Relaxed structures from a DFT study of the etch step (*Ge)3Ge(OH) + HF(g) → (*Ge)2GeF(OH) + *GeH (HF breaking the Ge-Ge back bond) on Ge(111), with one H on each top Ge atom

They can include metastable forms, forms that only their symmetry keeps from distorting, and reference structures, such as a clean host or a free molecule. Many lattices were held, and may come from another functional. Learned potentials proposed many of the starting structures, and made any amorphous part.

A slab (54 Ge, 18 H and 1 O atoms), relaxed in r2SCAN+rVV10 with the first 27 atoms held:
73
Lattice="11.9997 0 0 -5.9999 10.3921 0 0 0 22.5" pbc="T T F"
H 0 0 6
H 4 0 6
H 8 0 6
H -2 3.464 6
H 2 3.464 6
H 6 3.464 6
H -4 6.928 6
H 0 6.928 6
H 4 6.928 6
Ge 0 0 7.541
Ge 4 0 7.541
Ge 8 0 7.541
Ge -2 3.464 7.541
Ge 2 3.464 7.541
Ge 6 3.464 7.541
Ge -4 6.928 7.541
Ge 0 6.928 7.541
Ge 4 6.928 7.541
Ge 0 2.309 8.358
Ge 4 2.309 8.358
Ge 8 2.309 8.358
Ge -2 5.773 8.358
Ge 2 5.773 8.358
Ge 6 5.773 8.358
Ge -4 9.237 8.358
Ge 0 9.237 8.358
Ge 4 9.237 8.358
Ge -0.007 2.299 10.8
Ge 3.993 2.299 10.801
Ge 7.99 2.299 10.801
Ge -2.008 5.76 10.801
Ge 1.993 5.763 10.8
Ge 5.995 5.763 10.8
Ge -4.003 9.228 10.799
Ge -0.01 9.228 10.799
Ge 3.994 9.229 10.799
Ge 1.993 1.143 11.623
Ge 5.993 1.142 11.625
Ge 9.993 1.144 11.62
Ge -0.005 4.607 11.623
Ge 3.995 4.608 11.62
Ge 7.993 4.606 11.625
Ge -2.006 8.068 11.622
Ge 1.994 8.073 11.615
Ge 5.996 8.072 11.617
Ge 1.999 1.14 14.068
Ge 5.997 1.141 14.07
Ge 9.998 1.142 14.063
Ge 0.001 4.605 14.066
Ge 4 4.583 14.066
Ge 7.998 4.605 14.069
Ge -2.001 8.066 14.066
Ge 1.991 8.071 14.06
Ge 6.008 8.068 14.062
Ge 10.002 3.451 14.849
Ge 4 6.896 14.821
Ge -2.001 10.374 14.85
Ge 2 10.377 14.847
Ge 5.999 10.376 14.846
Ge 1.996 3.445 14.856
Ge 6.005 3.447 14.861
Ge -0.003 6.913 14.852
Ge 8.003 6.912 14.855
H 2.001 3.442 16.405
H 6.007 3.443 16.409
H 10.007 3.447 16.4
H -3.989 6.916 16.405
H 0 6.916 16.401
H -1.998 10.373 16.4
H 2.009 10.375 16.399
H 5.998 10.374 16.398
O 4.008 6.759 16.624
H 4.108 7.619 17.048

A slab (1 F, 54 Ge, 19 H and 1 O atoms), relaxed in r2SCAN+rVV10 with the first 27 atoms held:
75
Lattice="11.9997 0 0 -5.9999 10.3921 0 0 0 25" pbc="T T F"
H 0 0 6
H 4 0 6
H 8 0 6
H -2 3.464 6
H 2 3.464 6
H 6 3.464 6
H -4 6.928 6
H 0 6.928 6
H 4 6.928 6
Ge 0 0 7.541
Ge 4 0 7.541
Ge 8 0 7.541
Ge -2 3.464 7.541
Ge 2 3.464 7.541
Ge 6 3.464 7.541
Ge -4 6.928 7.541
Ge 0 6.928 7.541
Ge 4 6.928 7.541
Ge 0 2.309 8.358
Ge 4 2.309 8.358
Ge 8 2.309 8.358
Ge -2 5.773 8.358
Ge 2 5.773 8.358
Ge 6 5.773 8.358
Ge -4 9.237 8.358
Ge 0 9.237 8.358
Ge 4 9.237 8.358
Ge 4.002 2.243 10.749
Ge -0.005 2.318 10.798
Ge 8.008 2.318 10.798
Ge -1.998 5.789 10.797
Ge 2.008 5.769 10.798
Ge 5.996 5.772 10.798
Ge -4.021 9.224 10.814
Ge 0.023 9.225 10.813
Ge 4.001 9.25 10.816
Ge 4.004 4.537 11.495
Ge 1.993 1.153 11.598
Ge 6.013 1.154 11.6
Ge 10.003 1.167 11.646
Ge 0.001 4.632 11.615
Ge 8.004 4.632 11.614
Ge -1.998 8.098 11.623
Ge 2.033 8.07 11.676
Ge 5.972 8.072 11.681
Ge 4.01 4.531 13.892
Ge 2.023 1.247 14.027
Ge 5.991 1.243 14.029
H 4.028 6.068 14.009
Ge 10.006 1.192 14.096
Ge -0.002 4.674 14.06
Ge 8.012 4.676 14.058
Ge -1.994 8.15 14.067
Ge 1.958 8.173 14.143
Ge 6.063 8.182 14.15
Ge 4.006 0.08 14.832
Ge 2.015 3.546 14.825
Ge 6.003 3.54 14.825
Ge 0.064 0.119 14.874
Ge 7.953 0.11 14.866
Ge -1.995 3.511 14.852
Ge -3.962 6.971 14.886
Ge -0.021 6.973 14.882
Ge 4.012 7.63 15.381
H 4.006 0.09 16.382
H 0.145 0.181 16.413
H 7.883 0.163 16.408
H -1.993 3.529 16.402
H 2.092 3.536 16.369
H 5.93 3.534 16.369
F 3.934 6.188 16.416
H -3.927 6.941 16.434
H -0.051 6.943 16.431
O 4.086 8.825 16.728
H 3.701 8.447 17.528

A slab (1 F, 54 Ge, 19 H and 1 O atoms), relaxed in r2SCAN+rVV10 with the first 27 atoms held:
75
Lattice="11.9997 0 0 -5.9999 10.3921 0 0 0 25" pbc="T T F"
H 0 0 6
H 4 0 6
H 8 0 6
H -2 3.464 6
H 2 3.464 6
H 6 3.464 6
H -4 6.928 6
H 0 6.928 6
H 4 6.928 6
Ge 0 0 7.541
Ge 4 0 7.541
Ge 8 0 7.541
Ge -2 3.464 7.541
Ge 2 3.464 7.541
Ge 6 3.464 7.541
Ge -4 6.928 7.541
Ge 0 6.928 7.541
Ge 4 6.928 7.541
Ge 0 2.309 8.358
Ge 4 2.309 8.358
Ge 8 2.309 8.358
Ge -2 5.773 8.358
Ge 2 5.773 8.358
Ge 6 5.773 8.358
Ge -4 9.237 8.358
Ge 0 9.237 8.358
Ge 4 9.237 8.358
Ge -0.001 2.314 10.798
Ge 3.998 2.305 10.796
Ge 7.995 2.307 10.796
Ge -1.999 5.767 10.8
Ge 1.994 5.767 10.8
Ge 5.998 5.769 10.798
Ge -3.993 9.239 10.786
Ge -0.003 9.234 10.795
Ge 3.994 9.237 10.796
Ge 5.999 1.149 11.616
Ge 1.998 1.151 11.61
Ge 10 1.154 11.613
Ge 0 4.616 11.643
Ge 3.997 4.613 11.621
Ge 7.999 4.616 11.618
Ge -2 8.077 11.61
Ge 1.997 8.076 11.617
Ge 6.006 8.085 11.589
Ge 2.008 1.154 14.048
Ge -1.99 8.076 14.049
Ge 6.037 8.093 14.024
Ge 5.996 1.15 14.06
Ge 9.998 1.152 14.056
Ge 0.01 4.616 14.095
Ge 3.995 4.58 14.071
Ge 8.003 4.613 14.061
Ge 1.979 8.078 14.066
Ge 4.029 6.923 14.742
Ge 0.006 0 14.829
Ge -3.987 6.923 14.84
Ge -2.001 10.381 14.841
Ge 2.001 10.388 14.841
Ge 1.998 3.44 14.883
Ge -1.997 3.458 14.853
Ge 6.01 3.456 14.854
Ge -0.009 6.925 14.88
H 2.021 3.361 16.421
H 6.014 3.447 16.402
H 9.988 3.443 16.402
H -4.001 6.939 16.389
H -0.058 6.979 16.419
H -2.002 10.38 16.39
H 2.007 10.39 16.392
H 6.007 10.368 16.382
O 4.127 6.86 16.589
H 4.328 7.723 16.97
H 2.853 6.194 17.159
F 2.023 5.751 17.368

A slab (1 F, 54 Ge, 19 H and 1 O atoms), relaxed in r2SCAN+rVV10 with the first 27 atoms held:
75
Lattice="11.9997 0 0 -5.9999 10.3921 0 0 0 25" pbc="T T F"
H 0 0 6
H 4 0 6
H 8 0 6
H -2 3.464 6
H 2 3.464 6
H 6 3.464 6
H -4 6.928 6
H 0 6.928 6
H 4 6.928 6
Ge 0 0 7.541
Ge 4 0 7.541
Ge 8 0 7.541
Ge -2 3.464 7.541
Ge 2 3.464 7.541
Ge 6 3.464 7.541
Ge -4 6.928 7.541
Ge 0 6.928 7.541
Ge 4 6.928 7.541
Ge 0 2.309 8.358
Ge 4 2.309 8.358
Ge 8 2.309 8.358
Ge -2 5.773 8.358
Ge 2 5.773 8.358
Ge 6 5.773 8.358
Ge -4 9.237 8.358
Ge 0 9.237 8.358
Ge 4 9.237 8.358
Ge 0 2.312 10.796
Ge 3.997 2.305 10.793
Ge 7.997 2.306 10.795
Ge -2.001 5.772 10.796
Ge 1.998 5.774 10.794
Ge 5.994 5.771 10.798
Ge -4.003 9.236 10.799
Ge 0.003 9.24 10.792
Ge 4.001 9.239 10.798
Ge 1.999 1.154 11.614
Ge 5.998 1.154 11.617
Ge 10.002 1.156 11.616
Ge 0.001 4.62 11.617
Ge 3.996 4.613 11.61
Ge 7.998 4.615 11.608
Ge -1.995 8.083 11.607
Ge 2.002 8.082 11.611
Ge 5.998 8.079 11.629
Ge 4.003 4.611 14.05
Ge -1.971 8.094 14.049
Ge 10 1.149 14.06
Ge 2.002 1.161 14.056
Ge 6.005 1.153 14.061
Ge 0.007 4.618 14.061
Ge 8.004 4.594 14.051
Ge 1.999 8.085 14.051
Ge 6.001 8.096 14.083
Ge 4.001 0.006 14.844
Ge -1.989 3.458 14.846
Ge 2.009 3.465 14.848
Ge 5.998 3.461 14.845
Ge -3.974 6.919 14.784
Ge 0.013 6.925 14.849
Ge 3.994 6.919 14.841
Ge 2.002 10.385 14.847
Ge 0.008 0.016 14.856
H 0.012 0.035 16.403
H -1.996 3.462 16.395
H 2.012 3.458 16.395
H 6.01 3.463 16.394
H -3.901 6.884 16.357
H 0.004 6.934 16.396
H -1.998 10.383 16.394
H 2.003 10.386 16.395
O 3.856 6.837 16.626
H 4.611 7.249 17.072
H 6.963 7.553 17.234
F 6.25 7.927 17.719

A slab (1 F, 54 Ge, 19 H and 1 O atoms), relaxed in r2SCAN+rVV10 with the first 27 atoms held:
75
Lattice="11.9997 0 0 -5.9999 10.3921 0 0 0 25" pbc="T T F"
H 0 0 6
H 4 0 6
H 8 0 6
H -2 3.464 6
H 2 3.464 6
H 6 3.464 6
H -4 6.928 6
H 0 6.928 6
H 4 6.928 6
Ge 0 0 7.541
Ge 4 0 7.541
Ge 8 0 7.541
Ge -2 3.464 7.541
Ge 2 3.464 7.541
Ge 6 3.464 7.541
Ge -4 6.928 7.541
Ge 0 6.928 7.541
Ge 4 6.928 7.541
Ge 0 2.309 8.358
Ge 4 2.309 8.358
Ge 8 2.309 8.358
Ge -2 5.773 8.358
Ge 2 5.773 8.358
Ge 6 5.773 8.358
Ge -4 9.237 8.358
Ge 0 9.237 8.358
Ge 4 9.237 8.358
Ge 0.003 2.314 10.797
Ge 4.005 2.315 10.796
Ge 8.003 2.313 10.796
Ge -1.998 5.778 10.796
Ge 2.003 5.782 10.797
Ge 6.005 5.778 10.797
Ge -3.993 9.24 10.791
Ge 0.004 9.243 10.795
Ge 4.004 9.242 10.797
Ge 2.006 1.156 11.607
Ge 6.005 1.159 11.615
Ge 10.005 1.158 11.617
Ge 0.005 4.625 11.615
Ge 4.004 4.625 11.615
Ge 8.005 4.622 11.617
Ge -1.993 8.086 11.615
Ge 2.005 8.089 11.619
Ge 6.009 8.088 11.608
Ge 2.005 1.126 14.048
Ge 6.027 8.091 14.045
Ge 6.009 1.156 14.057
Ge 10.003 1.151 14.06
Ge -0.008 4.627 14.061
Ge 4.019 4.625 14.062
Ge 8.003 4.622 14.061
Ge -1.991 8.078 14.057
Ge 2.004 8.085 14.064
Ge 2.007 3.448 14.782
Ge 6.009 3.459 14.849
Ge 10 3.459 14.847
Ge -3.989 6.929 14.849
Ge 4.033 6.95 14.832
Ge -1.985 10.386 14.843
Ge 2.005 10.39 14.849
Ge 0.008 6.933 14.853
Ge -5.997 10.388 14.851
H 0.021 0 16.398
H 8.003 0.007 16.397
H 2.004 3.375 16.358
H -1.995 3.459 16.397
H 6.013 3.451 16.398
H -3.986 6.933 16.396
H -0.013 6.937 16.4
H -1.993 10.39 16.393
O 4.223 7.059 16.61
H 3.509 6.597 17.076
H 2.031 4.692 17.195
F 2.071 5.512 17.656

A slab (1 F, 54 Ge, 19 H and 1 O atoms), relaxed in r2SCAN+rVV10 with the first 27 atoms held:
75
Lattice="11.9997 0 0 -5.9999 10.3921 0 0 0 25" pbc="T T F"
H 0 0 6
H 4 0 6
H 8 0 6
H -2 3.464 6
H 2 3.464 6
H 6 3.464 6
H -4 6.928 6
H 0 6.928 6
H 4 6.928 6
Ge 0 0 7.541
Ge 4 0 7.541
Ge 8 0 7.541
Ge -2 3.464 7.541
Ge 2 3.464 7.541
Ge 6 3.464 7.541
Ge -4 6.928 7.541
Ge 0 6.928 7.541
Ge 4 6.928 7.541
Ge 0 2.309 8.358
Ge 4 2.309 8.358
Ge 8 2.309 8.358
Ge -2 5.773 8.358
Ge 2 5.773 8.358
Ge 6 5.773 8.358
Ge -4 9.237 8.358
Ge 0 9.237 8.358
Ge 4 9.237 8.358
Ge -3.932 9.278 10.748
Ge -0.005 2.312 10.797
Ge 4.009 2.347 10.813
Ge 7.996 2.305 10.797
Ge -2 5.764 10.797
Ge 1.993 5.769 10.814
Ge 6.005 5.787 10.799
Ge 0.031 9.229 10.811
Ge 4.012 9.235 10.798
Ge 6.082 8.129 11.493
Ge 9.996 1.149 11.617
Ge 2.006 1.171 11.598
Ge 5.996 1.152 11.619
Ge -0.005 4.613 11.643
Ge 7.995 4.613 11.615
Ge -1.984 8.076 11.595
Ge 4 4.661 11.685
Ge 2.033 8.061 11.673
Ge 6.085 8.122 13.889
Ge 1.94 1.092 14.027
H 4.762 7.34 14.003
Ge -2.073 8.057 14.025
Ge 5.958 1.126 14.062
Ge 9.961 1.132 14.061
Ge -0.026 4.599 14.093
Ge 7.966 4.59 14.06
Ge 1.902 8.078 14.138
Ge 3.948 4.519 14.155
Ge 7.945 6.899 14.824
Ge 5.946 10.34 14.827
Ge -2.051 10.357 14.827
Ge 7.959 -0.001 14.879
Ge 1.929 3.352 14.877
Ge 5.991 3.419 14.887
Ge 9.966 3.44 14.854
Ge -0.116 6.918 14.865
Ge 3.401 6.577 15.378
H 7.966 0.036 16.428
H 1.912 3.259 16.416
H 6.035 3.398 16.434
H 9.958 3.433 16.404
H -0.2 6.952 16.406
H 7.91 6.964 16.368
F 4.609 7.372 16.412
H 5.99 10.278 16.37
H -2.054 10.351 16.377
O 2.399 5.931 16.731
H 2.588 6.425 17.538

A slab (1 F, 54 Ge, 19 H and 1 O atoms), relaxed in r2SCAN+rVV10 with the first 27 atoms held:
75
Lattice="11.9997 0 0 -5.9999 10.3921 0 0 0 25" pbc="T T F"
H 0 0 6
H 4 0 6
H 8 0 6
H -2 3.464 6
H 2 3.464 6
H 6 3.464 6
H -4 6.928 6
H 0 6.928 6
H 4 6.928 6
Ge 0 0 7.541
Ge 4 0 7.541
Ge 8 0 7.541
Ge -2 3.464 7.541
Ge 2 3.464 7.541
Ge 6 3.464 7.541
Ge -4 6.928 7.541
Ge 0 6.928 7.541
Ge 4 6.928 7.541
Ge 0 2.309 8.358
Ge 4 2.309 8.358
Ge 8 2.309 8.358
Ge -2 5.773 8.358
Ge 2 5.773 8.358
Ge 6 5.773 8.358
Ge -4 9.237 8.358
Ge 0 9.237 8.358
Ge 4 9.237 8.358
Ge 4 2.232 10.749
Ge -0.004 2.313 10.797
Ge 8.008 2.315 10.798
Ge -1.997 5.781 10.796
Ge 2.009 5.766 10.797
Ge 5.992 5.763 10.798
Ge -4.029 9.211 10.814
Ge 0.026 9.218 10.811
Ge 4 9.248 10.815
Ge 4.002 4.526 11.491
Ge 1.991 1.142 11.597
Ge 6.014 1.147 11.601
Ge 10.003 1.164 11.647
Ge 0.004 4.626 11.614
Ge 8.004 4.628 11.615
Ge -1.998 8.091 11.617
Ge 2.035 8.067 11.677
Ge 5.963 8.062 11.686
Ge 4.01 4.53 13.886
Ge 2.025 1.242 14.026
Ge 5.986 1.236 14.033
H 4.025 6.067 14
Ge 10.008 1.191 14.096
Ge 0.002 4.668 14.058
Ge 8.012 4.668 14.058
Ge -1.994 8.142 14.059
Ge 1.957 8.174 14.144
Ge 6.064 8.183 14.155
Ge 4.003 0.068 14.831
Ge 2.02 3.541 14.823
Ge 5.999 3.536 14.822
Ge 0.064 0.122 14.878
Ge 7.954 0.11 14.866
Ge -1.991 3.511 14.854
Ge -3.961 6.965 14.883
Ge -0.021 6.968 14.876
Ge 4.009 7.632 15.379
H 4.004 0.066 16.38
H 0.138 0.186 16.416
H 7.882 0.168 16.408
H -1.99 3.526 16.404
H 2.096 3.532 16.366
H 5.926 3.537 16.365
F 3.915 6.189 16.41
H -3.918 6.933 16.43
H -0.054 6.94 16.425
O 4.094 8.833 16.721
H 3.574 8.535 17.476

A slab (1 F, 54 Ge, 19 H and 1 O atoms), relaxed in r2SCAN+rVV10 with the first 27 atoms held:
75
Lattice="11.9997 0 0 -5.9999 10.3921 0 0 0 25" pbc="T T F"
H 0 0 6
H 4 0 6
H 8 0 6
H -2 3.464 6
H 2 3.464 6
H 6 3.464 6
H -4 6.928 6
H 0 6.928 6
H 4 6.928 6
Ge 0 0 7.541
Ge 4 0 7.541
Ge 8 0 7.541
Ge -2 3.464 7.541
Ge 2 3.464 7.541
Ge 6 3.464 7.541
Ge -4 6.928 7.541
Ge 0 6.928 7.541
Ge 4 6.928 7.541
Ge 0 2.309 8.358
Ge 4 2.309 8.358
Ge 8 2.309 8.358
Ge -2 5.773 8.358
Ge 2 5.773 8.358
Ge 6 5.773 8.358
Ge -4 9.237 8.358
Ge 0 9.237 8.358
Ge 4 9.237 8.358
Ge 0.014 2.303 10.797
Ge 4.001 2.339 10.812
Ge 8.014 2.31 10.799
Ge -1.989 5.76 10.798
Ge 2.005 5.784 10.799
Ge 6.018 5.767 10.816
Ge -4.016 9.226 10.813
Ge 3.999 9.232 10.799
Ge -0.053 9.273 10.751
Ge 1.935 8.125 11.501
Ge 2.017 1.149 11.62
Ge 10.017 1.146 11.617
Ge 6.008 1.165 11.601
Ge 0.02 4.61 11.618
Ge 8.019 4.611 11.648
Ge -1.998 8.071 11.599
Ge 4.013 4.653 11.674
Ge 5.985 8.061 11.677
Ge 1.932 8.127 13.898
Ge 6.076 1.097 14.032
H 3.266 7.362 14.022
Ge -1.905 8.051 14.031
Ge 2.061 1.122 14.065
Ge 10.058 1.128 14.063
Ge 4.068 4.525 14.143
Ge 0.053 4.583 14.065
Ge 8.043 4.599 14.1
Ge 6.124 8.074 14.145
Ge 0.081 6.893 14.83
Ge 2.072 10.346 14.832
Ge -1.926 10.353 14.832
Ge -1.948 3.435 14.859
Ge 2.036 3.415 14.886
Ge 6.083 3.358 14.877
Ge -3.857 6.915 14.881
Ge -5.939 10.389 14.885
Ge 4.618 6.576 15.373
H 0.056 0.037 16.434
H 6.097 3.263 16.417
H -1.934 3.428 16.409
H 1.999 3.399 16.435
H -3.769 6.947 16.421
H 0.116 6.96 16.374
F 3.367 7.285 16.421
H -1.924 10.349 16.382
H 2.032 10.281 16.376
O 5.658 5.989 16.726
H 5.215 6.172 17.563
